Relaxed structures: P63/mmc Mg(0001) on P6/mmm LaGa2(0001)

13 cells of Mg(0001) on 7 of LaGa2(0001), with [2-750] along [5-4-10]; the film is strained by +0.0% and +0.0% in the plane and +0.1% along its normal. The learned potential PET-MAD placed the film on the substrate, for up to three pairs of terminations. DFT then relaxed up to 6 Å on each side of the interface, with the rest of the substrate held and the rest of the film rigid, and the same atoms of each slab alone.

The interface (Ga42La21Mg65), relaxed in r2SCAN+rVV10:
128
Lattice="-2.1416 11.1279 0 -8.5663 -7.4186 0 0 0 38.4" pbc="T T F"
La -8.565 -7.418 7.451
La -6.424 -3.709 7.451
La -8.565 0.001 7.451
La -4.282 0.001 7.451
La -6.424 3.71 7.451
La -2.141 3.71 7.451
La -4.282 7.419 7.451
Ga -8.563 -4.95 9.386
Ga -8.564 -2.476 9.359
Ga -4.281 -2.476 9.359
Ga -6.421 -1.241 9.386
Ga -2.138 -1.241 9.386
Ga -6.422 1.233 9.359
Ga -2.139 1.233 9.359
Ga -8.563 2.468 9.386
Ga -4.28 2.468 9.386
Ga -8.564 4.942 9.359
Ga -4.281 4.942 9.359
Ga -6.422 6.178 9.386
Ga -2.138 6.178 9.386
Ga -2.139 8.652 9.359
La -6.417 -3.71 11.698
La -8.558 0 11.698
La -4.275 0 11.698
La -10.7 3.709 11.698
La -6.417 3.709 11.698
La -2.134 3.709 11.698
La -4.275 7.418 11.698
Ga -8.566 -4.946 13.845
Ga -8.566 -2.473 13.845
Ga -4.283 -2.473 13.845
Ga -6.425 -1.236 13.845
Ga -2.142 -1.236 13.845
Ga -6.425 1.236 13.845
Ga -2.142 1.236 13.845
Ga -8.566 2.473 13.845
Ga -4.283 2.473 13.845
Ga -8.566 4.946 13.845
Ga -4.283 4.946 13.845
Ga -6.425 6.182 13.845
Ga -2.142 6.182 13.845
Ga -2.142 8.655 13.845
La -6.432 -3.686 16.071
La -8.532 0.003 16.084
La -4.293 0.007 16.118
La -6.391 3.704 16.072
La -2.148 3.684 16.089
La -4.287 7.433 16.081
La -2.155 11.111 16.073
Ga -2.128 6.179 17.848
Ga -4.281 -2.503 18.008
Ga -8.555 4.947 18.036
Ga -8.532 -4.924 18.096
Ga -2.109 1.239 18.053
Ga -6.459 1.261 18.061
Ga -8.607 2.49 18.091
Ga -6.41 6.15 18.122
Ga -8.581 -2.449 18.402
Ga -6.381 -1.225 18.384
Ga -2.174 -1.222 18.411
Ga -4.284 2.434 18.385
Ga -4.244 4.947 18.375
Ga -2.154 8.623 18.378
Mg -6.256 -4.305 20.244
Mg -6.958 3.852 20.221
Mg -10.243 4.096 20.234
Mg -8.834 1.298 20.632
Mg -2.106 6.167 20.6
Mg -4.403 -1.798 20.68
Mg -2.627 0.725 20.713
Mg -5.695 0.999 20.702
Mg -0.804 3.301 20.661
Mg -5.235 6.471 20.659
Mg -7.569 -1.528 20.865
Mg -3.887 3.617 20.852
Mg -3.416 8.976 20.858
Mg -8.534 4.93 22.997
Mg -4.616 -3.64 23.174
Mg -7.679 -3.389 23.219
Mg -9.052 -0.442 23.221
Mg -0.93 1.486 23.178
Mg -7.212 2.117 23.171
Mg -10.321 2.424 23.212
Mg -2.231 4.361 23.218
Mg -5.462 4.636 23.212
Mg -3.612 7.177 23.222
Mg -2.779 -1.054 23.273
Mg -5.885 -0.763 23.275
Mg -4.08 1.784 23.272
Mg -8.032 -6.957 25.784
Mg -6.22 -4.389 25.784
Mg -4.408 -1.821 25.784
Mg -7.538 -1.535 25.784
Mg -2.596 0.747 25.784
Mg -5.726 1.033 25.784
Mg -8.856 1.318 25.784
Mg -0.784 3.315 25.784
Mg -3.914 3.601 25.784
Mg -7.044 3.886 25.784
Mg -2.102 6.169 25.784
Mg -5.232 6.454 25.784
Mg -3.42 9.022 25.784
Mg -4.571 -3.629 28.381
Mg -7.701 -3.343 28.381
Mg -2.759 -1.061 28.381
Mg -5.889 -0.775 28.381
Mg -9.019 -0.49 28.381
Mg -0.947 1.507 28.381
Mg -4.077 1.793 28.381
Mg -7.207 2.078 28.381
Mg -10.337 2.363 28.381
Mg -2.265 4.361 28.381
Mg -5.395 4.646 28.381
Mg -8.525 4.931 28.381
Mg -3.583 7.214 28.381
Mg -8.032 -6.956 30.997
Mg -6.22 -4.388 30.997
Mg -4.407 -1.82 30.997
Mg -7.537 -1.535 30.997
Mg -2.595 0.748 30.997
Mg -5.725 1.033 30.997
Mg -8.855 1.319 30.997
Mg -0.783 3.316 30.997
Mg -3.913 3.601 30.997
Mg -7.043 3.887 30.997
Mg -2.101 6.169 30.997
Mg -5.231 6.455 30.997
Mg -3.419 9.023 30.997

The strained slab of P63/mmc Mg(0001) alone (Mg65), relaxed in r2SCAN+rVV10:
65
Lattice="-2.1416 11.1279 0 -8.5663 -7.4186 0 0 0 24" pbc="T T F"
Mg -6.221 -4.393 6.789
Mg -4.404 -1.827 6.793
Mg -7.535 -1.541 6.791
Mg -2.593 0.74 6.789
Mg -5.724 1.028 6.795
Mg -8.852 1.312 6.789
Mg -0.784 3.31 6.788
Mg -3.912 3.594 6.79
Mg -7.039 3.882 6.796
Mg -10.17 4.167 6.793
Mg -2.099 6.162 6.794
Mg -5.23 6.448 6.792
Mg -3.416 9.015 6.792
Mg -4.569 -3.634 9.406
Mg -7.7 -3.348 9.404
Mg -2.757 -1.064 9.408
Mg -5.885 -0.78 9.408
Mg -9.015 -0.494 9.407
Mg -0.943 1.502 9.406
Mg -4.072 1.787 9.406
Mg -7.203 2.073 9.408
Mg -10.333 2.358 9.406
Mg -2.26 4.357 9.409
Mg -5.388 4.639 9.409
Mg -8.52 4.925 9.409
Mg -3.582 7.212 9.406
Mg -6.218 -4.396 11.998
Mg -4.406 -1.828 11.998
Mg -7.536 -1.542 11.998
Mg -2.594 0.74 11.998
Mg -5.724 1.026 11.998
Mg -8.854 1.311 11.998
Mg -0.782 3.308 11.998
Mg -3.912 3.594 11.998
Mg -7.042 3.879 11.998
Mg -10.172 4.164 11.998
Mg -2.1 6.162 11.998
Mg -5.23 6.447 11.998
Mg -3.418 9.015 11.998
Mg -4.569 -3.636 14.595
Mg -7.699 -3.35 14.595
Mg -2.757 -1.068 14.595
Mg -5.887 -0.782 14.595
Mg -9.017 -0.497 14.595
Mg -0.945 1.5 14.595
Mg -4.075 1.786 14.595
Mg -7.205 2.071 14.595
Mg -10.335 2.356 14.595
Mg -2.263 4.354 14.595
Mg -5.393 4.639 14.595
Mg -8.523 4.924 14.595
Mg -3.581 7.207 14.595
Mg -6.218 -4.395 17.212
Mg -4.405 -1.827 17.212
Mg -7.535 -1.542 17.212
Mg -2.593 0.741 17.212
Mg -5.723 1.026 17.212
Mg -8.853 1.312 17.212
Mg -0.781 3.309 17.212
Mg -3.911 3.594 17.212
Mg -7.041 3.88 17.212
Mg -10.171 4.165 17.212
Mg -2.099 6.162 17.212
Mg -5.229 6.448 17.212
Mg -3.417 9.015 17.212

The interface (Ga42La21Mg65), relaxed in r2SCAN+rVV10:
128
Lattice="-2.1416 11.1279 0 -8.5663 -7.4186 0 0 0 38.4" pbc="T T F"
Ga -8.564 -4.955 7.253
Ga -8.564 -2.482 7.253
Ga -4.281 -2.482 7.253
Ga -6.423 -1.245 7.253
Ga -2.139 -1.245 7.253
Ga -6.423 1.227 7.253
Ga -2.139 1.227 7.253
Ga -8.564 2.464 7.253
Ga -4.281 2.464 7.253
Ga -8.564 4.937 7.253
Ga -4.281 4.937 7.253
Ga -6.423 6.173 7.253
Ga -2.139 6.173 7.253
Ga -2.139 8.646 7.253
La -6.418 -3.71 9.15
La -8.56 -0.001 9.15
La -4.277 -0.001 9.15
La -10.701 3.708 9.15
La -6.418 3.708 9.15
La -2.135 3.708 9.15
La -4.277 7.418 9.15
Ga -8.566 -4.946 11.318
Ga -8.566 -2.473 11.318
Ga -4.283 -2.473 11.318
Ga -6.425 -1.236 11.318
Ga -2.142 -1.236 11.318
Ga -6.425 1.236 11.318
Ga -2.142 1.236 11.318
Ga -8.566 2.473 11.318
Ga -4.283 2.473 11.318
Ga -8.566 4.946 11.318
Ga -4.283 4.946 11.318
Ga -6.425 6.182 11.318
Ga -2.142 6.182 11.318
Ga -2.142 8.655 11.318
La -6.425 -3.711 13.518
La -8.568 0.002 13.518
La -4.285 0.001 13.512
La -10.706 3.708 13.518
La -6.427 3.71 13.52
La -2.141 3.709 13.512
La -4.283 7.419 13.513
Ga -8.562 -2.47 15.75
Ga -4.285 4.94 15.743
Ga -8.554 -4.948 15.816
Ga -4.284 -2.478 15.812
Ga -6.426 -1.235 15.759
Ga -2.139 -1.233 15.751
Ga -6.432 1.239 15.794
Ga -2.134 1.233 15.762
Ga -8.569 2.481 15.805
Ga -4.289 2.471 15.796
Ga -8.561 4.941 15.785
Ga -6.425 6.172 15.787
Ga -2.14 6.189 15.816
Ga -2.141 8.664 15.78
La -2.141 3.699 17.83
La -6.415 -3.7 17.885
La -8.568 0 17.881
La -4.28 -0.001 17.851
La -0.021 0.01 17.919
La -6.402 3.696 17.925
La -4.287 7.421 17.854
Mg -2.042 5.917 20.641
Mg -4.305 -2.184 20.716
Mg -7.467 -1.846 20.783
Mg -2.452 0.517 20.785
Mg -0.58 2.996 20.792
Mg -3.917 3.248 20.77
Mg -3.291 8.828 20.837
Mg -5.78 0.742 20.851
Mg -5.175 6.043 20.863
Mg -6.065 -4.789 21.044
Mg -8.837 1.103 21.035
Mg -7.018 3.536 21.192
Mg -10.024 3.919 21.167
Mg -2.192 4.072 23.369
Mg -3.49 6.936 23.423
Mg -7.618 -3.64 23.486
Mg -2.689 -1.341 23.459
Mg -5.807 -1.096 23.456
Mg -8.947 -0.813 23.451
Mg -0.901 1.238 23.529
Mg -4.025 1.49 23.454
Mg -5.294 4.362 23.534
Mg -6.602 7.221 23.512
Mg -7.141 1.741 23.588
Mg -10.275 2.065 23.576
Mg -8.439 4.649 23.636
Mg -6.146 -4.675 26.078
Mg -4.334 -2.107 26.078
Mg -7.464 -1.822 26.078
Mg -2.522 0.461 26.078
Mg -5.652 0.746 26.078
Mg -8.782 1.032 26.078
Mg -0.71 3.029 26.078
Mg -3.84 3.314 26.078
Mg -6.97 3.6 26.078
Mg -10.1 3.885 26.078
Mg -2.028 5.882 26.078
Mg -5.158 6.168 26.078
Mg -3.346 8.736 26.078
Mg -7.627 -3.63 28.675
Mg -2.685 -1.347 28.675
Mg -5.815 -1.062 28.675
Mg -8.945 -0.776 28.675
Mg -0.873 1.221 28.675
Mg -4.003 1.506 28.675
Mg -7.133 1.792 28.675
Mg -10.263 2.077 28.675
Mg -2.191 4.074 28.675
Mg -5.321 4.36 28.675
Mg -8.451 4.645 28.675
Mg -3.509 6.928 28.675
Mg -6.639 7.213 28.675
Mg -6.145 -4.675 31.292
Mg -4.333 -2.107 31.292
Mg -7.463 -1.821 31.292
Mg -2.521 0.462 31.292
Mg -5.651 0.747 31.292
Mg -8.781 1.032 31.292
Mg -0.709 3.03 31.292
Mg -3.839 3.315 31.292
Mg -6.969 3.6 31.292
Mg -10.099 3.886 31.292
Mg -2.027 5.883 31.292
Mg -5.157 6.168 31.292
Mg -3.345 8.736 31.292
